Relaxed surfaces of Zr2P2O9 (Cmce)

Miller indices refer to the conventional cell with roughly a = 6.6 Å, b = 8.6 Å, c = 11.9 Å. A slab's termination, or an adsorbate's site, needn't be the most stable one. Unless it was free, the lattice is the bulk crystal's, which may come from another functional.

A (100) slab (72 O, 16 P and 16 Zr atoms), relaxed in r2SCAN:
104
Lattice="8.7037 0 0 0 11.9245 0 0 0 27.336" pbc="T T F"
O 7.053 0.803 7.539
O 2.701 5.16 7.539
O 6.003 6.765 7.539
O 1.651 11.122 7.539
O 3.037 2.76 8.441
O 7.388 3.202 8.441
O 1.315 8.722 8.441
O 5.667 9.164 8.441
O 4.352 0 8.502
O 0 5.962 8.502
P 7.721 1.714 8.593
P 3.369 4.248 8.593
P 5.334 7.676 8.593
P 0.983 10.211 8.593
Zr 2.527 0.728 8.73
O 0.519 1.518 8.71
O 4.871 4.444 8.71
Zr 6.878 5.234 8.73
Zr 1.825 6.69 8.73
O 3.833 7.48 8.71
O 8.185 10.407 8.71
Zr 6.177 11.196 8.73
O 7.013 1.082 9.869
O 2.662 4.88 9.869
O 6.042 7.044 9.869
O 1.69 10.843 9.869
O 2.723 1.014 10.821
O 7.075 4.948 10.821
O 1.628 6.976 10.821
O 5.98 10.911 10.821
O 0 0 12.002
Zr 6.923 0.768 11.991
O 4.908 1.456 12.021
P 3.432 1.741 12.017
O 7.508 2.742 12.027
O 3.157 3.221 12.027
P 7.784 4.222 12.017
O 0.556 4.507 12.021
Zr 2.571 5.194 11.991
O 4.352 5.962 12.002
Zr 6.133 6.73 11.991
O 8.148 7.418 12.021
P 0.92 7.703 12.017
O 5.547 8.704 12.027
O 1.195 9.183 12.027
P 5.272 10.184 12.017
O 3.796 10.469 12.021
Zr 1.781 11.157 11.991
O 2.687 1.004 13.163
O 7.039 4.958 13.163
O 1.665 6.966 13.163
O 6.017 10.92 13.163
O 7.039 1.004 14.173
O 2.687 4.958 14.173
O 6.017 6.966 14.173
O 1.665 10.92 14.173
O 4.352 0 15.334
Zr 2.571 0.768 15.345
O 0.556 1.456 15.315
P 7.784 1.741 15.319
O 3.157 2.742 15.309
O 7.508 3.221 15.309
P 3.432 4.222 15.319
O 4.908 4.507 15.315
Zr 6.923 5.194 15.345
O 0 5.962 15.334
Zr 1.781 6.73 15.345
O 3.796 7.418 15.315
P 5.272 7.703 15.319
O 1.195 8.704 15.309
O 5.547 9.183 15.309
P 0.92 10.184 15.319
O 8.148 10.469 15.315
Zr 6.133 11.157 15.345
O 7.075 1.014 16.515
O 2.723 4.948 16.515
O 5.98 6.976 16.515
O 1.628 10.911 16.515
O 2.662 1.082 17.467
O 7.013 4.88 17.467
O 1.69 7.044 17.467
O 6.042 10.843 17.467
Zr 6.878 0.728 18.606
O 4.871 1.518 18.626
O 0.519 4.444 18.626
Zr 2.527 5.234 18.606
Zr 6.177 6.69 18.606
O 8.185 7.48 18.626
O 3.833 10.407 18.626
Zr 1.825 11.196 18.606
P 3.369 1.714 18.743
P 7.721 4.248 18.743
P 0.983 7.676 18.743
P 5.334 10.211 18.743
O 0 0 18.834
O 4.352 5.962 18.834
O 7.388 2.76 18.895
O 3.037 3.202 18.895
O 5.667 8.722 18.895
O 1.315 9.164 18.895
O 2.701 0.803 19.797
O 7.053 5.16 19.797
O 1.651 6.765 19.797
O 6.003 11.122 19.797

A (001) slab (18 O, 4 P and 4 Zr atoms), relaxed in r2SCAN:
26
Lattice="5.4814 0 0 -1.4287 5.2919 0 0 0 27.4259" pbc="T T F"
O 1.06 3.386 7.486
P 1.305 3.199 8.903
O 2.496 2.286 9.309
O 0.028 2.681 9.756
O 1.472 4.566 9.756
Zr 3.992 1.14 10.139
O -1.409 5.277 10.604
Zr 0.004 4.195 11.391
O 2.634 0.721 11.805
O 4.044 2.561 11.805
O 1.573 2.993 12.246
P 2.738 2.101 12.557
O -0.506 4.585 13.394
O 2.949 1.939 14.032
P -0.717 4.747 14.869
O 5.028 0.347 15.179
O -0.821 3.367 15.621
O 0.588 5.207 15.621
Zr 3.459 1.549 16.034
O 2.046 2.631 16.822
Zr 0.537 3.786 17.287
O 3.483 0.035 17.67
O 4.927 1.92 17.67
O -0.959 4.932 18.117
P 4.76 0.553 18.523
O 4.515 0.74 19.939

A (100) slab (108 O, 24 P and 24 Zr atoms), relaxed in r2SCAN with the first 52 atoms held:
156
Lattice="8.7037 0 0 0 11.9245 0 0 0 34.0015" pbc="T T F"
O 7.047 1.014 14.166
O 2.695 4.948 14.166
O 6.009 6.976 14.166
O 1.657 10.91 14.166
O 4.352 0 15.334
Zr 2.561 0.747 15.334
O 0.55 1.465 15.334
P 7.774 1.749 15.334
O 3.148 2.73 15.334
O 7.5 3.232 15.334
P 3.423 4.213 15.334
O 4.902 4.497 15.334
Zr 6.913 5.215 15.334
O 0 5.962 15.334
Zr 1.791 6.71 15.334
O 3.802 7.427 15.334
P 5.281 7.711 15.334
O 1.204 8.693 15.334
O 5.556 9.194 15.334
P 0.929 10.175 15.334
O 8.153 10.46 15.334
Zr 6.142 11.177 15.334
O 7.047 1.014 16.503
O 2.695 4.948 16.503
O 6.009 6.976 16.503
O 1.657 10.91 16.503
O 2.695 1.014 17.498
O 7.047 4.948 17.498
O 1.657 6.976 17.498
O 6.009 10.91 17.498
O 0 0 18.667
Zr 6.913 0.747 18.667
O 4.902 1.465 18.667
P 3.423 1.749 18.667
O 7.5 2.73 18.667
O 3.148 3.232 18.667
P 7.774 4.213 18.667
O 0.55 4.497 18.667
Zr 2.561 5.215 18.667
O 4.352 5.962 18.667
Zr 6.142 6.71 18.667
O 8.153 7.427 18.667
P 0.929 7.711 18.667
O 5.556 8.693 18.667
O 1.204 9.194 18.667
P 5.281 10.175 18.667
O 3.802 10.46 18.667
Zr 1.791 11.177 18.667
O 2.695 1.014 19.836
O 7.047 4.948 19.836
O 1.657 6.976 19.836
O 6.009 10.91 19.836
O 7.061 0.798 7.539
O 2.709 5.164 7.539
O 5.994 6.76 7.539
O 1.643 11.126 7.539
O 3.037 2.759 8.432
O 7.388 3.203 8.432
O 1.315 8.721 8.432
O 5.667 9.165 8.432
O 4.352 0 8.498
O 0 5.962 8.498
P 7.721 1.716 8.593
P 3.369 4.247 8.593
P 5.334 7.678 8.593
P 0.982 10.209 8.593
Zr 2.526 0.727 8.729
O 0.518 1.521 8.722
O 4.87 4.442 8.722
Zr 6.878 5.236 8.729
Zr 1.826 6.689 8.729
O 3.833 7.483 8.722
O 8.185 10.404 8.722
Zr 6.177 11.198 8.729
O 7.003 1.09 9.867
O 2.651 4.872 9.867
O 6.052 7.052 9.867
O 1.701 10.835 9.867
O 2.727 1.007 10.822
O 7.079 4.955 10.822
O 1.625 6.97 10.822
O 5.977 10.917 10.822
O 0 0 11.985
Zr 6.926 0.774 11.99
O 4.906 1.451 12.032
P 3.43 1.736 12.019
O 7.506 2.748 12.025
O 3.155 3.215 12.025
P 7.782 4.227 12.019
O 0.554 4.511 12.032
Zr 2.574 5.188 11.99
O 4.352 5.962 11.985
Zr 6.13 6.736 11.99
O 8.149 7.414 12.032
P 0.921 7.698 12.019
O 5.549 8.71 12.025
O 1.197 9.177 12.025
P 5.273 10.189 12.019
O 3.797 10.473 12.032
Zr 1.778 11.151 11.99
O 2.679 1.001 13.164
O 7.031 4.961 13.164
O 1.673 6.964 13.164
O 6.025 10.923 13.164
O 7.031 1.001 20.837
O 2.679 4.961 20.837
O 6.025 6.964 20.837
O 1.673 10.923 20.837
O 4.352 0 22.016
Zr 2.574 0.774 22.012
O 0.554 1.451 21.969
P 7.782 1.736 21.983
O 3.155 2.748 21.976
O 7.506 3.215 21.976
P 3.43 4.227 21.983
O 4.906 4.511 21.969
Zr 6.926 5.188 22.012
O 0 5.962 22.016
Zr 1.778 6.736 22.012
O 3.797 7.414 21.969
P 5.273 7.698 21.983
O 1.197 8.71 21.976
O 5.549 9.177 21.976
P 0.921 10.189 21.983
O 8.149 10.473 21.969
Zr 6.13 11.151 22.012
O 7.079 1.007 23.18
O 2.727 4.955 23.18
O 5.977 6.97 23.18
O 1.625 10.917 23.18
O 2.651 1.09 24.135
O 7.003 4.872 24.135
O 1.701 7.052 24.135
O 6.052 10.835 24.135
Zr 6.878 0.727 25.272
O 4.87 1.521 25.279
O 0.518 4.442 25.279
Zr 2.526 5.236 25.272
Zr 6.177 6.689 25.272
O 8.185 7.483 25.279
O 3.833 10.404 25.279
Zr 1.826 11.198 25.272
P 3.369 1.716 25.408
P 7.721 4.247 25.408
P 0.982 7.678 25.408
P 5.334 10.209 25.408
O 0 0 25.504
O 4.352 5.962 25.504
O 7.388 2.759 25.57
O 3.037 3.203 25.57
O 5.667 8.721 25.57
O 1.315 9.165 25.57
O 2.709 0.798 26.463
O 7.061 5.164 26.463
O 1.643 6.76 26.463
O 5.994 11.126 26.463

A (100) slab (72 O, 16 P and 16 Zr atoms), relaxed in r2SCAN+rVV10:
104
Lattice="8.6892 0 0 0 11.9069 0 0 0 27.3024" pbc="T T F"
O 2.717 0.791 7.536
O 7.062 5.162 7.536
O 1.627 6.745 7.536
O 5.972 11.116 7.536
O 7.375 2.756 8.426
O 3.031 3.198 8.426
O 5.658 8.709 8.426
O 1.314 9.151 8.426
O 0 0 8.487
O 4.345 5.953 8.487
P 3.364 1.712 8.596
P 7.708 4.242 8.596
P 0.981 7.665 8.596
P 5.326 10.195 8.596
Zr 6.867 0.728 8.724
O 4.863 1.521 8.742
O 0.518 4.433 8.742
Zr 2.522 5.225 8.724
Zr 6.167 6.682 8.724
O 8.171 7.474 8.742
O 3.826 10.386 8.742
Zr 1.823 11.179 8.724
O 2.633 1.089 9.861
O 6.977 4.864 9.861
O 1.712 7.043 9.861
O 6.057 10.818 9.861
O 7.07 1.014 10.811
O 2.726 4.939 10.811
O 5.963 6.968 10.811
O 1.619 10.893 10.811
O 4.345 0 11.979
Zr 2.563 0.761 11.978
O 0.557 1.454 12.024
P 7.771 1.743 12.009
O 3.156 2.731 12.017
O 7.501 3.222 12.017
P 3.427 4.21 12.009
O 4.901 4.5 12.024
Zr 6.907 5.193 11.978
O 0 5.953 11.979
Zr 1.782 6.714 11.978
O 3.788 7.407 12.024
P 5.262 7.697 12.009
O 1.188 8.684 12.017
O 5.533 9.176 12.017
P 0.918 10.164 12.009
O 8.132 10.453 12.024
Zr 6.126 11.146 11.978
O 7.018 1.007 13.15
O 2.674 4.947 13.15
O 6.015 6.96 13.15
O 1.671 10.9 13.15
O 2.674 1.007 14.152
O 7.018 4.947 14.152
O 1.671 6.96 14.152
O 6.015 10.9 14.152
O 0 0 15.324
Zr 6.907 0.761 15.324
O 4.901 1.454 15.278
P 3.427 1.743 15.293
O 7.501 2.731 15.286
O 3.156 3.222 15.286
P 7.771 4.21 15.293
O 0.557 4.5 15.278
Zr 2.563 5.193 15.324
O 4.345 5.953 15.324
Zr 6.126 6.714 15.324
O 8.132 7.407 15.278
P 0.918 7.697 15.293
O 5.533 8.684 15.286
O 1.188 9.176 15.286
P 5.262 10.164 15.293
O 3.788 10.453 15.278
Zr 1.782 11.146 15.324
O 2.726 1.014 16.491
O 7.07 4.939 16.491
O 1.619 6.968 16.491
O 5.963 10.893 16.491
O 6.977 1.089 17.441
O 2.633 4.864 17.441
O 6.057 7.043 17.441
O 1.712 10.818 17.441
Zr 2.522 0.728 18.578
O 0.518 1.521 18.56
O 4.863 4.433 18.56
Zr 6.867 5.225 18.578
Zr 1.823 6.682 18.578
O 3.826 7.474 18.56
O 8.171 10.386 18.56
Zr 6.167 11.179 18.578
P 7.708 1.712 18.707
P 3.364 4.242 18.707
P 5.326 7.665 18.707
P 0.981 10.195 18.707
O 4.345 0 18.816
O 0 5.953 18.816
O 3.031 2.756 18.877
O 7.375 3.198 18.877
O 1.314 8.709 18.877
O 5.658 9.151 18.877
O 7.062 0.791 19.767
O 2.717 5.162 19.767
O 5.972 6.745 19.767
O 1.627 11.116 19.767

A (001) slab (18 O, 4 P and 4 Zr atoms), relaxed in r2SCAN+rVV10:
26
Lattice="5.4694 0 0 -1.4327 5.2784 0 0 0 27.4186" pbc="T T F"
O 1.053 3.377 7.486
P 1.297 3.191 8.902
O 2.487 2.281 9.313
O 0.021 2.673 9.755
O 1.463 4.558 9.755
Zr 3.983 1.137 10.141
O -1.41 5.261 10.596
Zr -0.001 4.184 11.39
O 2.629 0.714 11.809
O 4.036 2.554 11.809
O 1.565 2.986 12.243
P 2.73 2.095 12.558
O -0.518 4.579 13.385
O 2.933 1.939 14.034
P -0.722 4.735 14.861
O 5.016 0.347 15.176
O -0.822 3.354 15.61
O 0.585 5.193 15.61
Zr 3.45 1.544 16.028
O 2.041 2.622 16.822
Zr 0.532 3.776 17.278
O 3.473 0.034 17.663
O 4.914 1.918 17.663
O -0.964 4.92 18.106
P 4.748 0.552 18.516
O 4.504 0.738 19.933

A (100) slab (108 O, 24 P and 24 Zr atoms), relaxed in r2SCAN+rVV10 with the first 52 atoms held:
156
Lattice="8.6892 0 0 0 11.9069 0 0 0 33.9474" pbc="T T F"
O 2.686 1.017 14.145
O 7.031 4.937 14.145
O 1.658 6.97 14.145
O 6.003 10.89 14.145
O 0 0 15.312
Zr 6.899 0.742 15.312
O 4.894 1.46 15.312
P 3.416 1.75 15.312
O 7.492 2.721 15.312
O 3.148 3.233 15.312
P 7.761 4.203 15.312
O 0.55 4.493 15.312
Zr 2.555 5.211 15.312
O 4.345 5.953 15.312
Zr 6.135 6.696 15.312
O 8.139 7.413 15.312
P 0.928 7.704 15.312
O 5.542 8.674 15.312
O 1.197 9.186 15.312
P 5.273 10.157 15.312
O 3.795 10.447 15.312
Zr 1.79 11.165 15.312
O 2.686 1.017 16.48
O 7.031 4.937 16.48
O 1.658 6.97 16.48
O 6.003 10.89 16.48
O 7.031 1.017 17.468
O 2.686 4.937 17.468
O 6.003 6.97 17.468
O 1.658 10.89 17.468
O 4.345 0 18.635
Zr 2.555 0.742 18.635
O 0.55 1.46 18.635
P 7.761 1.75 18.635
O 3.148 2.721 18.635
O 7.492 3.233 18.635
P 3.416 4.203 18.635
O 4.894 4.493 18.635
Zr 6.899 5.211 18.635
O 0 5.953 18.635
Zr 1.79 6.696 18.635
O 3.795 7.413 18.635
P 5.273 7.704 18.635
O 1.197 8.674 18.635
O 5.542 9.186 18.635
P 0.928 10.157 18.635
O 8.139 10.447 18.635
Zr 6.135 11.165 18.635
O 7.031 1.017 19.802
O 2.686 4.937 19.802
O 6.003 6.97 19.802
O 1.658 10.89 19.802
O 2.718 0.793 7.536
O 7.063 5.16 7.536
O 1.626 6.747 7.536
O 5.971 11.114 7.536
O 7.377 2.753 8.425
O 3.032 3.201 8.425
O 5.657 8.706 8.425
O 1.312 9.154 8.425
O 0 0 8.487
O 4.345 5.953 8.487
P 3.364 1.715 8.595
P 7.709 4.239 8.595
P 0.98 7.668 8.595
P 5.325 10.192 8.595
Zr 6.866 0.726 8.725
O 4.863 1.522 8.743
O 0.519 4.432 8.743
Zr 2.521 5.228 8.725
Zr 6.168 6.679 8.725
O 8.17 7.475 8.743
O 3.826 10.385 8.743
Zr 1.823 11.181 8.725
O 2.632 1.094 9.861
O 6.977 4.86 9.861
O 1.713 7.047 9.861
O 6.057 10.813 9.861
O 7.071 1.007 10.812
O 2.726 4.946 10.812
O 5.963 6.961 10.812
O 1.618 10.9 10.812
O 4.345 0 11.968
Zr 2.566 0.768 11.978
O 0.555 1.447 12.032
P 7.77 1.737 12.009
O 3.155 2.737 12.01
O 7.5 3.216 12.01
P 3.425 4.216 12.009
O 4.899 4.507 12.032
Zr 6.911 5.186 11.978
O 0 5.953 11.968
Zr 1.778 6.721 11.978
O 3.79 7.4 12.032
P 5.264 7.691 12.009
O 1.189 8.691 12.01
O 5.534 9.17 12.01
P 0.919 10.17 12.009
O 8.135 10.46 12.032
Zr 6.123 11.139 11.978
O 7.01 1.007 13.151
O 2.665 4.946 13.151
O 6.024 6.961 13.151
O 1.68 10.9 13.151
O 2.665 1.007 20.796
O 7.01 4.946 20.796
O 1.68 6.961 20.796
O 6.024 10.9 20.796
O 4.899 1.447 21.915
P 3.425 1.737 21.938
O 7.5 2.737 21.937
O 3.155 3.216 21.937
P 7.77 4.216 21.938
O 0.555 4.507 21.915
O 8.135 7.4 21.915
P 0.919 7.691 21.938
O 5.534 8.691 21.937
O 1.189 9.17 21.937
P 5.264 10.17 21.938
O 3.79 10.46 21.915
O 0 0 21.979
Zr 6.911 0.768 21.969
Zr 2.566 5.186 21.969
O 4.345 5.953 21.979
Zr 6.123 6.721 21.969
Zr 1.778 11.139 21.969
O 2.726 1.007 23.136
O 7.071 4.946 23.136
O 1.618 6.961 23.136
O 5.963 10.9 23.136
O 6.977 1.094 24.087
O 2.632 4.86 24.087
O 6.057 7.047 24.087
O 1.713 10.813 24.087
Zr 2.521 0.726 25.223
O 0.519 1.522 25.204
O 4.863 4.432 25.204
Zr 6.866 5.228 25.223
Zr 1.823 6.679 25.223
O 3.826 7.475 25.204
O 8.17 10.385 25.204
Zr 6.168 11.181 25.223
P 7.709 1.715 25.352
P 3.364 4.239 25.352
P 5.325 7.668 25.352
P 0.98 10.192 25.352
O 4.345 0 25.46
O 3.032 2.753 25.523
O 7.377 3.201 25.523
O 0 5.953 25.46
O 1.312 8.706 25.523
O 5.657 9.154 25.523
O 7.063 0.793 26.412
O 2.718 5.16 26.412
O 5.971 6.747 26.412
O 1.626 11.114 26.412
